Relaxed surfaces of WMoO6 (P21/c)

Miller indices refer to the conventional cell with roughly a = 7.3 Å, b = 16.6 Å, c = 10.4 Å, beta = 134.4°. A slab's termination, or an adsorbate's site, needn't be the most stable one. Unless it was free, the lattice is the bulk crystal's, which may come from another functional.

A (31-3) slab (40 Mo, 240 O and 40 W atoms), relaxed in r2SCAN+U with the first 116 atoms held:
320
Lattice="7.4375 0 0 -0.0118 50.2045 0 0 0 26.9218" pbc="T T F"
O 4.656 3.904 11.24
O 2.791 25.396 11.175
O 6.504 25.398 11.176
O 2.779 5.929 11.312
O 6.507 5.93 11.309
W 2.756 4.209 11.533
W 6.466 4.209 11.516
O 2.783 32.64 11.576
O 6.502 32.632 11.575
O 2.774 45.794 11.563
O 2.804 1.941 11.664
O 6.506 1.941 11.665
O 2.79 8.682 11.743
O 6.508 8.674 11.742
O 0.939 3.926 11.774
O 2.782 35.394 11.946
O 6.492 35.394 11.949
W 0.957 45.996 11.875
W 4.685 45.991 11.891
O 2.552 20.181 12.053
O 6.801 20.184 12.055
O 6.495 45.62 12.069
Mo 2.79 24.044 12.157
Mo 6.509 24.045 12.157
Mo 0.923 32.41 12.163
Mo 4.642 32.411 12.164
Mo 2.796 0.359 12.364
Mo 6.514 0.36 12.365
Mo 0.929 8.726 12.371
Mo 4.648 8.726 12.371
O 0.636 12.586 12.474
O 4.886 12.589 12.475
O 0.931 37.355 12.46
W 2.741 36.983 12.637
O 0.934 47.581 12.579
O 4.643 47.581 12.582
W 6.469 36.978 12.653
O 0.93 24.096 12.786
O 4.648 24.088 12.785
O 6.498 28.845 12.754
O 0.931 30.829 12.863
O 4.634 30.83 12.864
O 0.935 0.138 12.953
O 4.655 0.13 12.952
W 0.972 28.561 13.012
W 4.681 28.561 12.995
O 4.652 37.181 12.965
O 0.931 26.84 13.22
O 4.659 26.841 13.216
O 2.782 28.866 13.288
O 3.088 4.088 13.37
O 6.277 4.091 13.369
O 0.933 7.372 13.353
O 4.646 7.374 13.353
O 2.791 15.728 13.43
O 6.516 15.73 13.43
O 2.782 39.114 13.428
O 6.516 39.115 13.428
O 0.921 10.041 13.494
O 4.656 10.041 13.494
O 0.921 33.425 13.492
O 4.646 33.427 13.492
O 4.656 20.289 13.634
O 2.791 41.782 13.569
O 6.504 41.783 13.569
O 1.161 45.064 13.552
O 4.349 45.068 13.552
O 2.779 22.314 13.706
O 6.507 22.315 13.702
W 2.756 20.594 13.927
W 6.466 20.594 13.91
O 2.785 11.974 13.957
O 2.783 49.025 13.97
O 6.502 49.017 13.969
O 2.804 18.326 14.058
O 6.506 18.326 14.058
O 2.79 25.067 14.137
O 6.508 25.06 14.136
O 0.939 20.311 14.168
O 2.794 1.574 14.339
O 6.503 1.575 14.343
W 0.969 12.177 14.269
W 4.696 12.172 14.285
O 2.552 36.566 14.447
O 6.801 36.569 14.448
O 6.506 11.801 14.462
Mo 2.79 40.429 14.551
Mo 6.509 40.43 14.551
Mo 0.923 48.796 14.557
Mo 4.642 48.796 14.557
Mo 2.796 16.744 14.758
Mo 6.514 16.745 14.758
Mo 0.929 25.111 14.764
Mo 4.648 25.111 14.764
O 0.943 3.535 14.853
O 0.636 28.971 14.867
O 4.886 28.974 14.869
W 2.753 3.164 15.031
W 6.481 3.159 15.047
O 0.946 13.761 14.973
O 4.655 13.762 14.976
O 6.498 45.23 15.148
O 0.93 40.481 15.18
O 4.648 40.473 15.179
O 0.935 16.523 15.347
O 4.655 16.515 15.346
O 0.931 47.214 15.257
O 4.634 47.215 15.257
O 4.664 3.362 15.359
W 0.972 44.946 15.406
W 4.681 44.946 15.389
O 0.931 43.225 15.613
O 4.659 43.227 15.61
O 0.933 23.757 15.746
O 4.646 23.759 15.747
O 2.782 45.251 15.682
O 6.516 18.604 6.469
O 3.437 4.206 6.698
O 5.927 4.191 6.682
O 6.471 41.427 6.692
O 2.789 18.796 6.847
O 4.597 45.911 6.872
O 0.989 14.054 7.093
O 4.597 14.053 7.096
O 0.844 46.857 7.233
O 0.952 5.795 7.454
O 4.76 31.018 7.522
O 0.96 3.414 7.705
O 0.682 30.447 7.719
W 6.952 4.625 7.949
Mo 6.511 17.834 7.929
W 2.4 4.629 7.959
O 2.617 38.751 8.021
O 6.649 38.85 8.024
O 1.201 43.704 8.078
O 6.512 15.75 8.181
Mo 2.791 17.882 8.24
O 4.591 28.206 8.24
Mo 6.463 40.738 8.208
O 0.982 17.223 8.285
O 4.604 17.22 8.267
Mo 0.932 15.109 8.376
Mo 4.652 15.112 8.376
O 2.792 15.738 8.356
O 4.401 43.499 8.369
W 4.638 45.254 8.434
W 0.906 45.752 8.502
O 6.254 6.323 8.647
O 3.17 21.367 8.564
O 6.538 33.007 8.605
O 6.569 45.145 8.556
O 3.07 6.329 8.657
O 1.168 11.801 8.716
O 4.371 11.827 8.723
O 6.222 21.608 8.731
O 0.757 27.841 8.707
O 2.735 32.982 8.678
O 2.816 9.001 8.758
O 6.476 9.003 8.765
O 4.677 37.326 8.839
O 4.782 40.818 8.823
O 2.732 45.589 8.787
O 0.798 40.94 8.886
W 4.597 30.186 8.983
O 2.741 35.606 8.997
O 6.533 35.587 9.045
O 7.229 26.984 9.075
O 2.788 29.741 9.211
W 6.501 37.437 9.241
W 2.819 37.544 9.203
W 0.874 29.86 9.308
O 6.528 18.979 9.42
O 4.772 25.785 9.38
O 0.904 37.361 9.417
O 6.336 29.487 9.496
Mo 1.07 42.726 9.537
O 2.725 3.841 9.606
O 6.634 3.841 9.601
O 2.82 18.924 9.634
Mo 5.376 27.339 9.558
O 6.513 42.321 9.589
Mo 2.813 7.729 9.816
Mo 6.485 7.719 9.811
O 0.884 14.237 9.846
O 4.688 14.253 9.855
O 0.996 20.9 10.046
Mo 6.506 33.934 9.965
Mo 2.772 34.03 9.956
O 2.717 42.213 10.068
O 4.837 46.367 10.08
O 0.666 46.672 10.103
O 0.928 7.558 10.249
W 6.548 20.706 10.15
W 2.881 20.92 10.19
O 4.648 31.463 10.239
O 0.823 31.379 10.271
Mo 4.639 42.315 10.29
O 4.651 7.668 10.432
W 0.942 11.943 10.4
W 4.607 11.967 10.408
O 6.498 12.298 10.367
O 0.925 34.054 10.514
O 4.637 34.074 10.474
O 4.67 20.686 10.653
O 2.765 12.403 10.821
O 0.813 43.984 10.759
O 0.93 10.224 10.853
O 4.631 10.262 10.867
O 6.222 38.037 10.876
O 3.054 38.103 10.899
O 2.819 22.745 10.963
O 6.554 22.734 11.042
O 4.569 28.222 11.006
O 2.777 49.549 11.039
O 6.507 49.556 11.036
O 4.702 43.877 11.086
O 1.075 28.783 11.198
O 4.798 41.198 11.529
O 2.64 7.957 15.393
O 6.362 20.372 15.724
O 2.735 5.279 15.835
O 2.868 20.933 15.915
O 0.883 26.422 15.88
O 0.919 49.804 15.885
O 4.649 49.81 15.883
O 1.215 11.118 16.046
O 4.384 11.053 16.022
O 4.618 26.411 15.959
O 4.673 36.752 16.101
O 2.806 38.894 16.055
O 6.508 38.931 16.068
O 6.625 5.171 16.163
O 2.768 28.47 16.269
O 2.801 15.082 16.448
O 6.513 15.101 16.408
W 2.83 37.188 16.514
W 6.496 37.212 16.522
O 2.786 41.488 16.489
Mo 2.799 6.841 16.632
O 0.94 36.858 16.555
O 2.79 17.692 16.683
O 6.614 17.777 16.651
W 4.557 28.235 16.731
O 6.509 41.597 16.673
O 6.771 2.484 16.819
O 2.6 2.789 16.842
W 0.889 28.449 16.771
O 4.721 6.943 16.853
O 6.442 28.255 16.876
Mo 4.665 15.125 16.966
Mo 0.931 15.221 16.956
O 2.749 34.902 17.067
O 6.553 34.918 17.076
Mo 0.953 41.436 17.11
Mo 4.625 41.426 17.106
O 0.925 6.834 17.333
O 4.618 30.232 17.288
O 0.804 45.314 17.321
O 4.713 45.315 17.316
Mo 6.368 6.429 17.384
O 1.101 19.669 17.426
Mo 2.062 21.817 17.364
O 6.534 11.795 17.505
O 2.665 23.371 17.542
O 0.91 30.176 17.502
W 6.564 19.296 17.614
W 4.619 11.612 17.719
W 0.936 11.719 17.681
O 4.649 19.415 17.711
O 0.209 22.171 17.847
O 4.696 13.549 17.925
O 0.904 13.568 17.877
W 2.841 18.969 17.939
O 6.64 8.216 18.036
O 4.706 3.566 18.135
O 2.655 8.338 18.098
O 2.76 11.829 18.083
O 4.702 16.173 18.244
O 6.681 21.315 18.214
O 1.215 27.547 18.19
O 3.067 37.329 18.199
O 6.27 37.354 18.206
O 0.961 40.153 18.156
O 4.622 40.155 18.164
O 0.9 16.148 18.316
O 1.183 42.833 18.275
O 4.368 42.826 18.265
W 6.532 3.404 18.419
O 0.869 4.011 18.365
O 4.267 27.788 18.358
W 2.799 3.901 18.487
Mo 2.785 34.043 18.546
Mo 6.506 34.047 18.545
O 3.037 5.656 18.553
O 6.456 31.932 18.637
O 4.646 33.418 18.566
Mo 0.974 8.417 18.714
O 2.846 20.949 18.682
Mo 4.646 31.274 18.682
O 2.833 31.936 18.654
O 0.926 33.405 18.741
O 6.236 5.451 18.844
O 0.789 10.306 18.898
O 4.82 10.405 18.901
Mo 0.927 31.321 18.992
W 0.486 44.531 18.973
W 5.037 44.526 18.962
O 6.756 18.709 19.203
O 6.478 45.741 19.217
O 2.678 18.138 19.4
O 6.485 43.361 19.468
O 6.594 2.299 19.688
O 2.841 35.102 19.826
O 6.449 35.102 19.829
O 2.841 3.244 20.05
O 4.649 30.359 20.075
O 0.966 7.729 20.23
O 4.001 44.949 20.224
O 1.511 44.964 20.24
O 0.921 30.551 20.453

A (21-2) slab (24 Mo, 144 O and 24 W atoms), relaxed in r2SCAN+U with the first 74 atoms held:
192
Lattice="7.4375 0 0 -0.0118 33.904 0 0 0 25.3896" pbc="T T F"
O 2.782 22.59 10.586
O 6.516 22.591 10.586
Mo 0.929 8.527 10.93
Mo 4.648 8.528 10.93
O 2.791 25.241 10.915
O 6.504 25.243 10.915
O 0.923 33.824 10.905
O 4.643 33.816 10.903
O 1.161 28.517 11.13
O 4.349 28.52 11.13
O 0.636 12.371 11.306
O 4.886 12.374 11.307
O 2.552 19.977 11.422
O 6.801 19.98 11.424
O 3.088 3.83 11.6
O 6.277 3.834 11.599
O 0.933 7.108 11.814
O 4.646 7.109 11.815
Mo 2.79 23.822 11.799
Mo 6.509 23.823 11.799
O 2.783 32.438 11.826
O 6.502 32.43 11.825
O 0.921 9.76 12.144
O 4.656 9.76 12.144
O 2.794 1.255 12.389
O 6.503 1.255 12.393
O 0.93 23.83 12.43
O 4.648 23.822 12.428
Mo 0.923 32.168 12.396
Mo 4.642 32.168 12.396
O 2.791 15.438 12.482
O 6.516 15.439 12.481
O 2.785 11.656 12.742
O 6.498 28.569 12.733
O 0.943 3.175 13.04
O 4.656 19.973 13.007
W 0.972 28.268 12.971
W 4.681 28.269 12.954
O 0.931 30.541 12.982
O 4.634 30.541 12.983
W 0.969 11.836 13.068
W 4.696 11.83 13.083
O 0.931 26.537 13.056
O 4.659 26.538 13.053
W 2.753 2.792 13.191
W 6.481 2.786 13.207
O 6.506 11.447 13.234
O 2.779 21.987 13.221
O 6.507 21.989 13.218
O 2.804 17.984 13.291
O 6.506 17.985 13.292
W 2.756 20.257 13.32
W 6.466 20.258 13.304
O 2.782 28.553 13.268
O 4.664 2.966 13.533
O 0.939 19.957 13.541
O 2.79 24.703 13.846
O 6.508 24.696 13.845
O 0.921 33.086 13.793
O 4.646 33.088 13.793
O 0.946 13.367 13.881
O 4.655 13.367 13.885
Mo 2.796 16.357 13.878
Mo 6.514 16.358 13.878
O 2.793 4.861 14.131
O 6.528 4.862 14.131
O 0.935 16.095 14.45
O 4.655 16.088 14.448
O 2.803 7.512 14.459
O 6.516 7.514 14.46
Mo 0.929 24.703 14.475
Mo 4.648 24.703 14.475
O 1.173 10.788 14.675
O 4.361 10.792 14.674
O 2.769 7.348 6.827
O 6.494 7.378 6.826
O 4.074 11.605 7.4
O 0.955 11.872 7.468
O 0.872 31.278 7.601
O 4.453 30.982 7.722
O 2.476 3.287 7.905
O 6.886 3.278 7.915
O 2.014 15.742 8.297
O 5.759 15.735 8.289
O 0.799 28.349 8.338
Mo 2.781 7.287 8.491
Mo 6.5 7.292 8.49
O 4.55 28.108 8.455
O 3.169 20.43 8.594
O 6.498 20.395 8.569
O 3.527 27.228 8.656
O 0.919 7.615 8.831
O 4.637 7.617 8.826
O 3.404 17.606 8.763
O 6.931 17.55 8.808
O 4.027 13.922 8.897
O 2.788 33.184 8.932
O 6.466 33.174 8.943
Mo 4.102 15.718 9.003
W 0.796 30.292 8.968
O 2.795 5.641 9.081
O 6.509 5.639 9.063
W 0.665 11.909 9.142
W 4.315 11.854 9.059
O 6.191 12.012 9.079
Mo 0.417 15.738 9.093
W 4.539 30.048 9.127
O 0.281 13.968 9.171
O 1.224 25.973 9.202
O 6.431 29.816 9.196
O 2.629 29.642 9.259
O 4.673 3.81 9.425
W 2.793 3.702 9.525
W 6.574 3.709 9.532
Mo 1.868 27.477 9.477
O 0.698 10.118 9.558
O 4.423 10.096 9.601
O 2.512 12.094 9.64
O 1.147 18.9 9.744
W 2.993 19.181 9.707
W 6.635 19.187 9.734
O 2.821 1.768 9.877
O 6.502 1.77 9.876
O 0.957 3.944 10.017
O 2.754 8.337 10.281
O 6.482 8.333 10.278
O 4.858 18.901 10.252
Mo 2.796 0.08 10.386
Mo 6.509 0.087 10.39
O 0.9 31.349 10.404
O 4.541 31.258 10.457
O 4.418 15.954 10.626
O 0.798 16.137 10.678
O 2.457 2.107 15.046
O 0.751 28.693 14.956
O 6.686 2.276 15.075
O 3.046 20.11 15.149
O 6.307 20.113 15.144
O 4.943 28.703 15.097
Mo 2.728 6.098 15.334
Mo 6.592 6.098 15.332
O 6.522 14.571 15.347
O 4.604 23.267 15.291
O 2.794 14.561 15.366
O 0.945 23.336 15.413
O 2.424 31.03 15.552
O 6.172 31.895 15.566
O 0.912 25.974 15.723
O 4.661 5.916 15.831
O 0.942 5.881 15.861
Mo 0.937 14.483 15.893
Mo 4.662 14.493 15.861
O 4.939 25.803 15.913
O 2.799 17.07 15.967
O 6.532 17.073 15.965
O 0.956 19.064 16.135
O 4.527 1.065 16.258
O 2.911 27.286 16.342
W 0.917 10.863 16.427
W 4.565 10.867 16.419
W 4.797 27.66 16.526
W 1.1 27.896 16.48
O 0.682 0.82 16.642
W 2.591 1.114 16.603
O 6.467 11.045 16.602
O 4.683 12.825 16.603
W 2.791 18.758 16.562
W 6.564 18.758 16.562
W 6.324 1.433 16.657
O 0.915 12.854 16.708
O 4.677 18.925 16.664
O 4.638 9.147 16.965
O 2.812 11.129 16.952
O 6.784 27.558 16.982
O 0.964 9.305 17.121
Mo 2.38 31.322 17.171
Mo 6.095 31.924 17.234
O 2.669 33.203 17.223
O 0.934 15.421 17.256
O 4.67 15.364 17.27
O 2.966 6.613 17.358
O 6.355 6.635 17.357
Mo 4.658 7.203 17.448
O 1.645 29.249 17.488
O 4.42 31.23 17.657
O 0.402 31.467 17.708
O 6.275 2.676 17.801
O 6.045 33.632 17.753
O 2.668 2.179 17.912
O 4.565 28.491 17.996
O 2.555 18.882 18.253
O 6.797 18.873 18.254

A (10-1) slab (16 Mo, 96 O and 16 W atoms), relaxed in r2SCAN+U with the first 53 atoms held:
128
Lattice="7.4375 0 0 0 16.5591 0 0 0 29.2872" pbc="T T F"
O 0.939 4.16 11.749
O 2.791 16.078 11.682
O 6.516 16.079 11.681
O 2.804 2.18 11.927
O 6.506 2.18 11.928
O 0.921 10.459 12.567
O 4.656 10.46 12.567
O 2.785 12.439 12.745
Mo 2.796 0.716 12.849
Mo 6.514 0.717 12.849
O 0.933 7.798 12.813
O 4.646 7.8 12.813
W 0.969 12.685 13.025
W 4.696 12.682 13.042
O 3.088 4.551 13.305
O 6.277 4.554 13.304
O 6.506 12.341 13.271
O 0.935 0.582 13.463
O 4.655 0.574 13.463
O 0.946 14.354 13.492
O 4.655 14.355 13.496
O 2.794 2.204 14.627
O 6.503 2.205 14.631
O 2.795 15.985 14.66
O 6.514 15.977 14.66
O 1.173 12.005 14.819
O 4.361 12.009 14.818
O 0.943 4.218 14.852
W 2.753 3.877 15.081
W 6.481 3.874 15.098
O 2.803 8.759 15.31
O 6.516 8.761 15.31
Mo 0.935 15.842 15.274
Mo 4.653 15.843 15.274
O 4.664 4.12 15.378
O 2.793 6.099 15.556
O 6.528 6.1 15.556
O 0.943 14.379 16.195
O 4.646 14.38 16.195
O 0.933 0.48 16.442
O 4.658 0.482 16.441
O 6.51 12.399 16.374
Mo 2.802 7.563 16.478
Mo 6.521 7.564 16.477
W 0.984 12.156 16.67
W 4.693 12.154 16.654
O 2.564 3.726 16.932
O 6.813 3.729 16.934
O 2.793 12.498 16.899
O 0.942 7.705 17.092
O 4.66 7.697 17.092
O 0.942 10.483 17.124
O 4.671 10.484 17.121
O 2.143 13.259 4.925
O 4.299 15.3 5.584
O 6.824 13.935 5.824
Mo 1.202 13.67 6.261
O 7.229 4.246 6.613
Mo 5.287 14.56 6.721
O 2.063 3.341 6.852
O 1.818 15.064 6.99
O 1.205 12.327 7.553
O 4.643 3.951 7.677
O 4.426 13.157 7.664
O 5.75 15.73 7.848
O 2.722 8.684 7.876
O 6.546 9.11 7.863
W 6.347 4.603 8.013
W 2.852 4.2 8.078
O 2.535 5.965 8.122
O 6.301 6.368 8.181
O 6.527 12.552 9.073
Mo 2.715 7.75 9.239
Mo 6.468 8.09 9.163
W 0.898 12.165 9.442
W 4.612 12.358 9.411
O 6.966 3.844 9.529
O 4.589 10.647 9.525
O 2.745 12.636 9.589
O 2.473 3.498 9.682
O 0.925 10.48 9.765
O 0.855 7.724 9.859
O 4.624 7.822 9.855
O 2.803 5.971 10.899
O 6.465 6.062 11.047
O 2.766 8.934 10.999
O 6.483 9.036 11.036
O 4.674 4.004 11.128
O 0.663 12.882 11.136
O 4.906 12.94 11.124
W 2.798 4.352 11.532
W 6.492 4.413 11.509
Mo 0.915 8.985 11.649
Mo 4.628 8.976 11.645
O 6.515 6.054 18.149
O 2.799 6.227 18.136
O 6.489 15.927 18.243
O 2.798 8.825 18.397
O 6.521 8.788 18.381
O 0.717 12.979 18.459
O 4.852 12.978 18.455
W 6.53 4.321 18.699
O 4.679 4.332 18.801
Mo 0.948 8.661 18.974
Mo 4.657 8.662 18.97
O 0.902 4.476 19.144
O 6.553 2.435 19.223
W 2.796 4.722 19.155
O 4.373 0.55 19.339
O 1.268 0.452 19.446
Mo 6.777 0.532 19.452
O 2.783 11.752 19.716
O 2.806 2.857 19.802
O 0.906 7.405 20.042
O 4.716 7.415 20.044
W 0.919 12.053 20.014
W 4.642 12.056 20.009
Mo 2.901 1.093 20.099
O 0.965 10.038 20.122
O 4.617 10.042 20.115
O 6.503 11.673 20.101
O 2.973 5.419 20.69
O 6.298 4.862 20.802
O 6.445 16.456 20.975
O 1.044 13.08 21.342
O 4.52 13.081 21.339
O 6.928 4.227 21.664
O 3.014 0.811 21.754
